Relaxed surfaces of Mg4Te3Se (P-4m2)

Miller indices refer to the conventional cell with roughly a = 4.5 Å, c = 12.6 Å. A slab's termination, or an adsorbate's site, needn't be the most stable one. Unless it was free, the lattice is the bulk crystal's, which may come from another functional.

A (114) slab (16 Mg, 4 Se and 12 Te atoms), relaxed in r2SCAN+rVV10 with the first 16 atoms held:
32
Lattice="6.3302 0 0 0 17.8148 0 0 0 21.3142" pbc="T T F"
Mg 4.748 1.981 9.387
Te 0 4.255 9.434
Mg 4.748 6.534 9.487
Te 0 8.817 9.544
Se 0 17.725 9.544
Mg 4.748 11.101 9.601
Te 0 13.38 9.653
Mg 4.748 15.653 9.701
Mg 1.583 17.547 11.613
Te 3.165 2.006 11.661
Mg 1.583 4.285 11.714
Te 3.165 6.568 11.77
Mg 1.583 8.851 11.827
Se 3.165 15.476 11.77
Te 3.165 11.13 11.88
Mg 1.583 13.404 11.928
Te 3.397 6.539 7.057
Te 3.394 11.099 7.168
Se 3.265 2.044 7.314
Te 3.383 15.645 7.272
Mg 2.161 4.233 7.74
Mg 2.081 8.806 7.751
Mg 1.923 0.016 7.882
Mg 2.076 13.358 7.861
Mg 5.088 15.369 13.432
Mg 5.241 2.027 13.453
Mg 5.246 6.58 13.563
Mg 5.326 11.153 13.574
Se 0.1 13.342 14
Te 0.218 17.555 14.042
Te 0.229 4.287 14.146
Te 0.232 8.846 14.257

A (114) slab (16 Mg, 4 Se and 12 Te atoms), relaxed in r2SCAN+rVV10 with the first 16 atoms held:
32
Lattice="6.3302 0 0 0 17.8148 0 0 0 21.3142" pbc="T T F"
Te 3.397 6.539 5.807
Te 3.394 11.099 5.918
Te 3.383 15.645 6.022
Se 3.265 2.044 6.064
Mg 2.161 4.233 6.49
Mg 2.081 8.806 6.501
Mg 1.923 0.016 6.632
Mg 2.076 13.358 6.611
Mg 4.748 1.981 8.137
Te 0 4.255 8.184
Mg 4.748 6.534 8.237
Te 0 8.817 8.294
Se 0 17.725 8.294
Mg 4.748 11.101 8.351
Te 0 13.38 8.403
Mg 4.748 15.653 8.451
Te 3.133 2.012 10.425
Te 3.137 6.547 10.512
Se 3.132 15.509 10.498
Mg 1.489 17.561 10.483
Mg 1.494 4.273 10.592
Te 3.14 11.111 10.628
Mg 1.523 8.827 10.682
Mg 1.574 13.429 10.733
Mg 5.027 15.373 12.193
Mg 5.161 2.032 12.26
Mg 5.286 11.158 12.335
Mg 5.169 6.581 12.355
Se 0.051 13.353 12.772
Te 0.13 17.558 12.887
Te 0.14 4.289 12.997
Te 0.157 8.842 13.082

A (114) slab with H added as an adsorbate (1 H, 16 Mg, 4 Se and 12 Te atoms, net moment 1 μB), relaxed in r2SCAN+rVV10 with the first 16 atoms held:
33
Lattice="6.3302 0 0 0 17.8148 0 0 0 21.3142" pbc="T T F"
Te 3.397 6.539 5.807
Te 3.394 11.099 5.918
Te 3.383 15.645 6.022
Se 3.265 2.044 6.064
Mg 2.161 4.233 6.49
Mg 2.081 8.806 6.501
Mg 1.923 0.016 6.632
Mg 2.076 13.358 6.611
Mg 4.748 1.981 8.137
Te 0 4.255 8.184
Mg 4.748 6.534 8.237
Te 0 8.817 8.294
Se 0 17.725 8.294
Mg 4.748 11.101 8.351
Te 0 13.38 8.403
Mg 4.748 15.653 8.451
Te 3.079 1.912 10.41
Te 3.13 6.498 10.513
Se 3.14 15.441 10.512
Mg 1.448 17.407 10.471
Mg 1.496 4.218 10.583
Te 3.136 11.086 10.631
Mg 1.529 8.795 10.68
Mg 1.542 13.409 10.756
H 6.324 16.173 10.966
Mg 5.101 15.238 12.102
Mg 5.097 2.025 12.224
Mg 5.166 6.535 12.345
Mg 5.276 11.101 12.345
Se 0.086 13.257 12.845
Te 0.13 4.229 12.991
Te 0.086 17.563 13.009
Te 0.158 8.784 13.08

A (114) slab with H added as an adsorbate (1 H, 16 Mg, 4 Se and 12 Te atoms, net moment 1 μB), relaxed in r2SCAN+rVV10 with the first 16 atoms held:
33
Lattice="6.3302 0 0 0 17.8148 0 0 0 21.3142" pbc="T T F"
Te 3.397 6.539 5.807
Te 3.394 11.099 5.918
Te 3.383 15.645 6.022
Se 3.265 2.044 6.064
Mg 2.161 4.233 6.49
Mg 2.081 8.806 6.501
Mg 1.923 0.016 6.632
Mg 2.076 13.358 6.611
Mg 4.748 1.981 8.137
Te 0 4.255 8.184
Mg 4.748 6.534 8.237
Te 0 8.817 8.294
Se 0 17.725 8.294
Mg 4.748 11.101 8.351
Te 0 13.38 8.403
Mg 4.748 15.653 8.451
Te 3.131 2.017 10.444
Te 3.133 6.567 10.51
Se 3.139 15.528 10.486
Mg 1.497 17.549 10.455
Mg 1.496 4.293 10.592
Te 3.139 11.144 10.632
Mg 1.527 8.857 10.683
Mg 1.562 13.467 10.73
Mg 5.157 2.098 12.279
Mg 5.289 11.212 12.336
Mg 5.164 6.634 12.35
Mg 4.885 15.377 12.36
Se 0.054 13.408 12.771
Te 0.196 17.649 12.936
Te 0.145 4.345 13
Te 0.155 8.888 13.079
H 4.525 16.634 13.684

A (114) slab with H added as an adsorbate (1 H, 16 Mg, 4 Se and 12 Te atoms, net moment 0.3 μB), relaxed in r2SCAN+rVV10 with the first 16 atoms held:
33
Lattice="6.3302 0 0 0 17.8148 0 0 0 21.3142" pbc="T T F"
Te 3.397 6.539 5.807
Te 3.394 11.099 5.918
Te 3.383 15.645 6.022
Se 3.265 2.044 6.064
Mg 2.161 4.233 6.49
Mg 2.081 8.806 6.501
Mg 1.923 0.016 6.632
Mg 2.076 13.358 6.611
Mg 4.748 1.981 8.137
Te 0 4.255 8.184
Mg 4.748 6.534 8.237
Te 0 8.817 8.294
Se 0 17.725 8.294
Mg 4.748 11.101 8.351
Te 0 13.38 8.403
Mg 4.748 15.653 8.451
Te 3.136 1.992 10.441
Te 3.142 6.56 10.517
Se 3.115 15.59 10.519
Mg 1.396 17.572 10.538
Mg 1.502 4.262 10.589
Te 3.076 11.147 10.64
Mg 1.614 13.538 10.631
Mg 1.497 8.817 10.692
Mg 5.24 15.743 11.878
Mg 5.403 10.861 12.029
Mg 5.126 2.084 12.313
Mg 5.179 6.55 12.345
Se 6.127 13.334 12.599
Te 0.173 4.301 13.017
Te 0.221 17.728 13.087
Te 0.232 8.745 13.176
H 0.583 13.414 13.839

A (114) slab with H added as an adsorbate (1 H, 16 Mg, 4 Se and 12 Te atoms, net moment 0.3 μB), relaxed in r2SCAN+rVV10 with the first 16 atoms held:
33
Lattice="6.3302 0 0 0 17.8148 0 0 0 21.3142" pbc="T T F"
Te 3.397 6.539 5.807
Te 3.394 11.099 5.918
Te 3.383 15.645 6.022
Se 3.265 2.044 6.064
Mg 2.161 4.233 6.49
Mg 2.081 8.806 6.501
Mg 1.923 0.016 6.632
Mg 2.076 13.358 6.611
Mg 4.748 1.981 8.137
Te 0 4.255 8.184
Mg 4.748 6.534 8.237
Te 0 8.817 8.294
Se 0 17.725 8.294
Mg 4.748 11.101 8.351
Te 0 13.38 8.403
Mg 4.748 15.653 8.451
Te 3.064 2.069 10.444
Se 3.161 15.526 10.505
Mg 1.498 17.556 10.487
Mg 1.395 4.34 10.568
Te 3.13 6.521 10.578
Te 3.184 11.135 10.636
Mg 1.573 8.854 10.684
Mg 1.591 13.441 10.725
Mg 5.582 6.902 11.788
Mg 5.348 1.744 11.88
Mg 5.062 15.341 12.18
Mg 5.334 11.182 12.337
Se 0.108 13.361 12.789
Te 6.01 4.273 12.948
Te 0.235 17.457 12.963
Te 0.303 8.966 13.161
H 0.985 4.08 13.96

A (001) slab (8 Mg, 2 Se and 6 Te atoms), relaxed in r2SCAN+rVV10 with the first 6 atoms held:
16
Lattice="6.3302 0 0 0 6.3302 0 0 0 26.8532" pbc="T T F"
Se 0 0 11.78
Se 3.165 3.165 11.78
Mg 1.583 1.583 13.126
Mg 4.748 4.748 13.126
Te 3.165 0 14.759
Te 0 3.165 14.759
Te 2.922 0.244 8.781
Te 0.244 2.922 8.781
Mg 4.748 4.748 8.753
Mg 4.748 1.583 10.421
Mg 1.583 4.748 10.421
Mg 4.748 1.583 16.417
Mg 1.583 4.748 16.417
Te 3.409 3.409 18.081
Te 6.086 6.086 18.081
Mg 1.583 1.583 18.207

A (110) slab (16 Mg, 4 Se and 12 Te atoms), relaxed in r2SCAN+rVV10:
32
Lattice="6.3302 0 0 0 12.5332 0 0 0 26.9804" pbc="T T F"
Te 3.081 0.085 8.659
Te 0.218 3.104 8.677
Te 0.156 9.043 8.714
Mg 4.317 4.454 8.993
Se 3.006 6.473 9.056
Mg 4.749 10.802 9.65
Mg 4.848 1.523 10.205
Mg 1.612 10.845 10.175
Mg 1.414 4.979 10.369
Mg 4.847 7.604 10.406
Te 3.284 3.297 11.768
Te 6.294 12.366 11.904
Te 3.29 9.418 11.968
Se 6.291 6.239 12.071
Mg 1.638 1.619 13.224
Mg 1.59 7.693 13.408
Mg 4.755 4.84 13.573
Mg 4.803 10.914 13.756
Se 3.126 6.295 14.91
Te 0.125 3.115 15.012
Te 3.129 0.167 15.076
Te 0.118 9.236 15.213
Mg 1.682 4.929 16.575
Mg 4.579 7.554 16.611
Mg 4.777 1.688 16.805
Mg 1.683 11.01 16.776
Mg 1.584 1.731 17.33
Se 6.171 6.061 17.925
Mg 1.152 8.08 17.987
Te 3.322 3.49 18.266
Te 3.383 9.429 18.304
Te 6.247 12.448 18.321
